Relaxed structures: Fm-3m Cu(111) on P63/mcm Hf5Si3(0001)

9 cells of Cu(111) on 1 of Hf5Si3(0001), with [1-10] along [11-20]; the film is strained by +3.6% and +3.6% in the plane and −2.4% along its normal. The learned potential PET-MAD placed the film on the substrate, for up to three pairs of terminations. DFT then relaxed up to 6 Å on each side of the interface, with the rest of the substrate held and the rest of the film rigid, and the same atoms of each slab alone.

The interface (54 Cu, 25 Hf and 15 Si atoms), relaxed in r2SCAN+rVV10:
94
Lattice="7.8458 0 0 -3.9229 6.7946 0 0 0 38.4" pbc="T T F"
Hf 3.921 2.276 6.907
Si 3.115 0.045 8.203
Si 6.253 2.673 8.207
Si 2.405 4.081 8.213
Hf 5.927 0.002 8.402
Hf 0.963 1.666 8.4
Hf -2.965 5.138 8.402
Hf -0.004 4.531 9.412
Hf 3.924 2.264 9.62
Hf 1.989 0.004 10.97
Hf 6.845 1.721 10.969
Si 1.515 2.664 10.964
Si -2.373 4.148 10.964
Hf 2.929 5.066 10.968
Si 0.856 6.774 10.965
Hf 3.922 2.263 12.33
Hf -0.002 4.529 12.31
Si 3.064 0 13.695
Hf 5.865 0 13.695
Hf 0.991 1.716 13.695
Si -1.532 2.654 13.695
Si 2.391 4.141 13.695
Hf -2.932 5.079 13.695
Hf -0.002 4.519 15.048
Hf 3.922 2.272 15.07
Si 4.793 0 16.39
Hf -0.977 1.71 16.415
Hf 2.947 5.074 16.416
Hf -1.95 6.785 16.438
Si 1.552 2.658 16.47
Si 5.461 4.117 16.47
Hf -0.003 4.594 17.792
Hf 3.927 2.186 17.869
Si 2.431 4.052 19.032
Hf 0.992 1.572 19.1
Si -1.538 2.689 19.085
Hf 2.03 6.769 19.064
Hf -2.921 5.101 19.181
Si -0.709 6.766 19.349
Cu 0.392 3.967 20.152
Hf 3.778 2.318 20.877
Cu 2.097 0.134 21.439
Cu 7.487 0.139 21.378
Cu -1.396 2.445 21.447
Cu 2.365 4.705 21.426
Cu 0.924 6.763 21.544
Cu 1.115 2.371 21.747
Cu 4.81 4.675 21.767
Cu -0.626 4.863 21.91
Cu 3.504 0.883 23.464
Cu 6.154 0.898 23.465
Cu 4.932 3.073 23.53
Cu 2.412 3.2 23.546
Cu 0.892 0.874 23.586
Cu -0.329 3.148 23.617
Cu 0.996 5.394 23.592
Cu 3.499 5.489 23.598
Cu -1.805 5.519 23.748
Cu 4.838 1.635 25.544
Cu -0.398 1.652 25.571
Cu 2.244 1.662 25.552
Cu -1.673 3.914 25.595
Cu 0.968 3.907 25.58
Cu 3.596 3.926 25.572
Cu -3.041 6.217 25.643
Cu -0.349 6.193 25.58
Cu 2.226 6.211 25.584
Cu 2.238 0.153 27.582
Cu 4.853 0.153 27.582
Cu 7.469 0.153 27.582
Cu 0.93 2.418 27.582
Cu 3.546 2.418 27.582
Cu 6.161 2.418 27.582
Cu -0.377 4.683 27.582
Cu 2.238 4.683 27.582
Cu 4.853 4.683 27.582
Cu 0.934 0.903 29.572
Cu 3.549 0.903 29.572
Cu 6.164 0.903 29.572
Cu -0.374 3.167 29.572
Cu 2.241 3.167 29.572
Cu 4.856 3.167 29.572
Cu -1.682 5.432 29.572
Cu 0.934 5.432 29.572
Cu 3.549 5.432 29.572
Cu -0.374 1.658 31.544
Cu 2.241 1.658 31.544
Cu 4.856 1.658 31.544
Cu -1.682 3.923 31.544
Cu 0.934 3.923 31.544
Cu 3.549 3.923 31.544
Cu -2.989 6.188 31.544
Cu -0.374 6.188 31.544
Cu 2.241 6.188 31.544

The slab of P63/mcm Hf5Si3(0001) alone (25 Hf and 15 Si atoms), relaxed in r2SCAN+rVV10:
40
Lattice="7.8458 0 0 -3.9229 6.7946 0 0 0 26.88" pbc="T T F"
Hf 3.921 2.276 6.654
Si 3.115 0.045 7.949
Si 6.253 2.673 7.954
Si 2.405 4.081 7.96
Hf 5.927 0.002 8.149
Hf 0.963 1.666 8.147
Hf -2.965 5.138 8.148
Hf -0.004 4.531 9.159
Hf 3.924 2.264 9.366
Hf 1.989 0.004 10.716
Hf 6.845 1.721 10.716
Si 1.515 2.664 10.71
Si -2.373 4.148 10.711
Hf 2.929 5.066 10.715
Si 0.856 6.774 10.711
Hf 3.922 2.263 12.076
Hf -0.002 4.529 12.056
Si 3.064 0 13.441
Hf 5.865 0 13.441
Hf 0.991 1.716 13.441
Si -1.532 2.654 13.441
Si 2.391 4.141 13.441
Hf -2.932 5.079 13.441
Hf 3.923 2.265 14.815
Hf 0 4.529 14.825
Hf 1.985 0.004 16.165
Hf 6.851 1.716 16.166
Si 1.518 2.675 16.179
Si -2.365 4.142 16.177
Hf 2.934 5.073 16.163
Si 0.848 6.771 16.175
Hf 3.925 2.263 17.533
Hf -0.003 4.532 17.753
Hf 5.894 0 18.726
Hf 0.977 1.694 18.73
Hf -2.945 5.101 18.724
Si 3.073 0.033 18.992
Si 6.281 2.647 18.991
Si 2.413 4.115 18.986
Hf 3.923 2.267 20.222

The strained slab of Fm-3m Cu(111) alone (54 Cu atoms), relaxed in r2SCAN+rVV10:
54
Lattice="7.8458 0 0 -3.9229 6.7946 0 0 0 23.04" pbc="T T F"
Cu 2.238 0.149 6.566
Cu 4.853 0.149 6.566
Cu 7.469 0.149 6.566
Cu 0.93 2.414 6.566
Cu 3.546 2.414 6.566
Cu 6.161 2.414 6.566
Cu -0.377 4.679 6.566
Cu 2.238 4.679 6.566
Cu 4.853 4.679 6.566
Cu 0.93 0.905 8.538
Cu 3.545 0.905 8.538
Cu 6.161 0.905 8.538
Cu -0.378 3.17 8.538
Cu 2.238 3.17 8.538
Cu 4.853 3.17 8.538
Cu -1.685 5.435 8.538
Cu 0.93 5.435 8.538
Cu 3.545 5.435 8.538
Cu -0.377 1.662 10.525
Cu 2.238 1.662 10.525
Cu 4.853 1.662 10.525
Cu -1.685 3.927 10.525
Cu 0.93 3.927 10.525
Cu 3.546 3.927 10.525
Cu -2.993 6.192 10.525
Cu -0.377 6.192 10.525
Cu 2.238 6.192 10.525
Cu 2.238 0.153 12.512
Cu 4.853 0.153 12.512
Cu 7.468 0.153 12.512
Cu 0.93 2.418 12.512
Cu 3.546 2.418 12.512
Cu 6.161 2.418 12.512
Cu -0.377 4.683 12.512
Cu 2.238 4.683 12.512
Cu 4.853 4.683 12.512
Cu 0.933 0.903 14.501
Cu 3.549 0.903 14.501
Cu 6.164 0.903 14.501
Cu -0.374 3.168 14.501
Cu 2.241 3.168 14.501
Cu 4.856 3.168 14.501
Cu -1.682 5.433 14.501
Cu 0.933 5.433 14.501
Cu 3.549 5.433 14.501
Cu -0.374 1.659 16.474
Cu 2.241 1.659 16.474
Cu 4.856 1.659 16.474
Cu -1.682 3.924 16.474
Cu 0.933 3.924 16.474
Cu 3.548 3.924 16.474
Cu -2.99 6.189 16.474
Cu -0.374 6.189 16.474
Cu 2.241 6.189 16.474

The interface (54 Cu, 25 Hf and 15 Si atoms), relaxed in r2SCAN+rVV10:
94
Lattice="7.8458 0 0 -3.9229 6.7946 0 0 0 38.4" pbc="T T F"
Si 3.053 0.001 7.376
Hf 5.935 0.001 7.446
Hf 0.961 1.66 7.443
Si -1.523 2.64 7.373
Si 2.4 4.156 7.375
Hf -2.965 5.14 7.444
Hf 3.923 2.266 8.496
Hf -0.003 4.529 8.495
Si 4.772 0 10.011
Si 1.536 2.66 10.011
Si -2.386 4.133 10.012
Hf 1.981 0.001 10.065
Hf 6.853 1.718 10.066
Hf 2.929 5.074 10.065
Hf 3.923 2.264 11.369
Hf -0.001 4.529 11.369
Si 3.064 0 12.755
Hf 5.865 0 12.755
Hf 0.991 1.716 12.755
Si -1.532 2.654 12.755
Si 2.391 4.141 12.755
Hf -2.932 5.079 12.755
Hf 3.923 2.265 14.119
Hf 0 4.53 14.119
Si -2.381 4.125 15.411
Hf 2.929 5.087 15.449
Hf 1.976 0.01 15.457
Si 4.762 0.005 15.495
Hf -0.987 1.715 15.482
Si 1.54 2.677 15.501
Hf 3.932 2.27 16.94
Hf -0.021 4.542 16.936
Hf -2.898 5.031 17.94
Hf 5.845 0.075 18.128
Hf 0.939 1.794 18.122
Si 2.364 4.11 18.19
Si 3.107 0.012 18.267
Si 6.266 2.732 18.421
Cu 3.26 5.519 19.759
Cu -2.571 6.772 19.776
Hf 3.874 2.242 19.992
Hf 0.071 4.526 19.976
Cu 6.553 2.234 20.758
Cu -2.593 4.514 20.967
Cu 1.422 6.7 20.985
Cu 1.251 2.16 21.059
Cu 2.5 4.186 21.35
Cu -0.931 6.77 21.265
Cu 7.681 0.172 21.449
Cu 5.317 1.473 22.89
Cu -1.205 3.751 22.872
Cu 2.731 1.592 23.016
Cu 4.1 3.708 23.049
Cu 0.162 5.915 23.111
Cu -2.492 6.022 23.051
Cu 0.036 1.588 23.21
Cu 1.268 3.692 23.201
Cu 2.649 5.893 23.18
Cu 4.023 0.725 25.028
Cu 5.349 2.95 25.03
Cu -1.223 5.216 25.048
Cu 1.424 0.724 25.068
Cu 6.596 0.696 25.079
Cu 0.047 2.994 25.15
Cu 2.733 2.984 25.081
Cu 1.387 5.229 25.143
Cu 4.054 5.229 25.079
Cu -1.215 2.217 27.085
Cu 1.401 2.217 27.085
Cu 4.016 2.217 27.085
Cu -2.522 4.482 27.085
Cu 0.093 4.482 27.085
Cu 2.708 4.482 27.085
Cu -3.83 6.747 27.085
Cu -1.214 6.747 27.085
Cu 1.401 6.747 27.085
Cu 0.09 1.457 29.074
Cu 2.705 1.457 29.074
Cu 5.321 1.457 29.074
Cu -1.217 3.722 29.074
Cu 1.398 3.722 29.074
Cu 4.013 3.722 29.074
Cu -2.525 5.987 29.074
Cu 0.09 5.987 29.074
Cu 2.705 5.987 29.074
Cu 1.399 0.703 31.046
Cu 4.014 0.703 31.046
Cu 6.629 0.703 31.046
Cu 0.091 2.968 31.046
Cu 2.706 2.968 31.046
Cu 5.321 2.968 31.046
Cu -1.217 5.232 31.046
Cu 1.399 5.232 31.046
Cu 4.014 5.232 31.046

The slab of P63/mcm Hf5Si3(0001) alone (25 Hf and 15 Si atoms), relaxed in r2SCAN+rVV10:
40
Lattice="7.8458 0 0 -3.9229 6.7946 0 0 0 25.6" pbc="T T F"
Si 3.053 0.001 6.68
Hf 0.961 1.66 6.747
Si -1.523 2.64 6.678
Si 2.4 4.156 6.68
Hf -2.965 5.14 6.749
Hf 5.935 0.001 6.751
Hf 3.923 2.266 7.8
Hf -0.003 4.529 7.8
Si 4.772 0 9.315
Si 1.536 2.66 9.315
Si -2.386 4.133 9.316
Hf 1.981 0.001 9.369
Hf 6.853 1.718 9.37
Hf 2.929 5.074 9.37
Hf 3.923 2.264 10.674
Hf -0.001 4.529 10.673
Si 3.064 0 12.06
Hf 5.865 0 12.06
Hf 0.991 1.716 12.06
Si -1.532 2.654 12.06
Si 2.391 4.141 12.06
Hf -2.932 5.079 12.06
Hf 3.923 2.265 13.424
Hf 0 4.53 13.424
Hf 1.978 0 14.772
Si 4.781 0 14.768
Hf -0.989 1.713 14.772
Si 1.532 2.652 14.768
Si -2.39 4.141 14.768
Hf 2.934 5.08 14.772
Hf 3.924 2.264 16.185
Hf 0.002 4.531 16.185
Hf 0.984 1.701 17.367
Hf -2.937 5.088 17.366
Hf 1.955 6.793 17.363
Si 2.374 4.11 17.646
Si 6.296 2.681 17.653
Si -0.821 6.793 17.661
Hf 3.917 2.272 18.898
Hf 0.004 4.517 18.898

The interface (54 Cu, 25 Hf and 15 Si atoms), relaxed in r2SCAN+rVV10:
94
Lattice="7.8458 0 0 -3.9229 6.7946 0 0 0 38.4" pbc="T T F"
Hf 3.925 2.274 7.117
Hf -0.007 4.535 7.116
Si 3.112 0.004 8.432
Si -1.552 2.695 8.437
Si 2.367 4.103 8.436
Hf 0.982 1.697 8.65
Hf -2.944 5.105 8.649
Hf 5.887 0.003 8.652
Hf 3.925 2.264 9.838
Hf -0.001 4.53 9.838
Hf 1.988 0 11.25
Hf 6.851 1.722 11.25
Hf 2.928 5.07 11.249
Si 4.784 -0.001 11.257
Si 1.532 2.652 11.254
Si -2.39 4.141 11.257
Hf 3.923 2.265 12.611
Hf 0 4.53 12.611
Si 3.064 0 13.976
Hf 5.865 0 13.976
Hf 0.991 1.716 13.976
Si -1.532 2.654 13.976
Si 2.391 4.141 13.976
Hf -2.932 5.079 13.976
Hf 3.923 2.263 15.377
Hf 0 4.529 15.368
Hf 1.986 0.004 16.709
Hf 6.849 1.714 16.704
Si 1.546 2.676 16.689
Si -2.376 4.114 16.691
Hf 2.935 5.069 16.706
Si 0.831 6.792 16.691
Hf 3.922 2.26 18.306
Hf 0 4.525 18.27
Hf 0.97 1.693 19.208
Hf -2.937 5.104 19.211
Hf 1.97 6.781 19.209
Si -1.498 2.636 19.42
Si 2.383 4.171 19.423
Si -0.885 6.765 19.424
Cu 4.068 0.792 21.347
Cu 2.584 2.856 21.343
Cu 0.013 3.088 21.341
Cu 5.12 3.107 21.345
Cu -1.243 5.22 21.34
Cu 1.231 5.248 21.341
Cu 1.378 0.474 21.445
Cu 6.734 0.932 21.451
Cu 3.659 5.328 21.452
Cu 1.268 2.197 23.33
Cu -2.638 4.574 23.332
Cu 1.367 6.773 23.334
Cu -1.344 2.333 23.42
Cu 3.922 2.253 23.385
Cu 2.555 4.443 23.422
Cu -0.003 4.514 23.403
Cu -1.221 6.771 23.419
Cu 3.921 6.775 23.458
Cu -0.014 1.507 25.393
Cu 2.608 1.503 25.383
Cu 5.226 1.481 25.383
Cu 1.288 3.726 25.399
Cu -1.325 3.786 25.398
Cu 3.934 3.762 25.383
Cu -2.597 6.025 25.396
Cu 0.032 6.024 25.398
Cu 2.609 6.006 25.395
Cu 1.308 0.737 27.395
Cu 3.923 0.737 27.395
Cu 6.539 0.737 27.395
Cu 0 3.002 27.395
Cu 2.616 3.002 27.395
Cu 5.231 3.002 27.395
Cu -1.307 5.267 27.395
Cu 1.308 5.267 27.395
Cu 3.923 5.267 27.395
Cu 1.305 2.241 29.384
Cu 3.921 2.241 29.384
Cu 6.536 2.241 29.384
Cu -0.002 4.506 29.384
Cu 2.613 4.506 29.384
Cu 5.228 4.506 29.384
Cu -1.31 6.771 29.384
Cu 1.305 6.771 29.384
Cu 3.92 6.771 29.384
Cu -0.002 1.487 31.357
Cu 2.614 1.487 31.357
Cu 5.229 1.487 31.357
Cu -1.309 3.752 31.357
Cu 1.306 3.752 31.357
Cu 3.921 3.752 31.357
Cu -2.617 6.017 31.357
Cu -0.002 6.017 31.357
Cu 2.613 6.017 31.357

The slab of P63/mcm Hf5Si3(0001) alone (25 Hf and 15 Si atoms), relaxed in r2SCAN+rVV10:
40
Lattice="7.8458 0 0 -3.9229 6.7946 0 0 0 25.6" pbc="T T F"
Hf 3.925 2.274 6.68
Hf -0.007 4.535 6.679
Si 3.112 0.004 7.995
Si -1.552 2.695 8
Si 2.367 4.103 7.999
Hf 5.887 0.003 8.215
Hf 0.982 1.697 8.213
Hf -2.944 5.105 8.213
Hf 3.925 2.264 9.402
Hf -0.001 4.53 9.401
Hf 1.988 0 10.813
Si 4.784 -0.001 10.82
Hf 6.851 1.722 10.813
Si 1.532 2.652 10.817
Si -2.39 4.141 10.82
Hf 2.928 5.07 10.813
Hf 3.923 2.265 12.175
Hf 0 4.53 12.175
Si 3.064 0 13.539
Hf 5.865 0 13.539
Hf 0.991 1.716 13.539
Si -1.532 2.654 13.539
Si 2.391 4.141 13.539
Hf -2.932 5.079 13.539
Hf 3.922 2.266 14.936
Hf 0.002 4.529 14.936
Hf 1.978 0 16.246
Hf -0.99 1.713 16.245
Hf 2.935 5.084 16.242
Si 1.542 2.671 16.291
Si 5.465 4.122 16.287
Si 0.837 6.794 16.287
Hf 3.922 2.263 17.836
Hf -0.001 4.53 17.836
Hf 5.862 0.001 18.828
Hf 0.991 1.716 18.829
Hf -2.929 5.076 18.829
Si 3.015 0 19.01
Si -1.508 2.611 19.008
Si 2.417 4.186 19.005
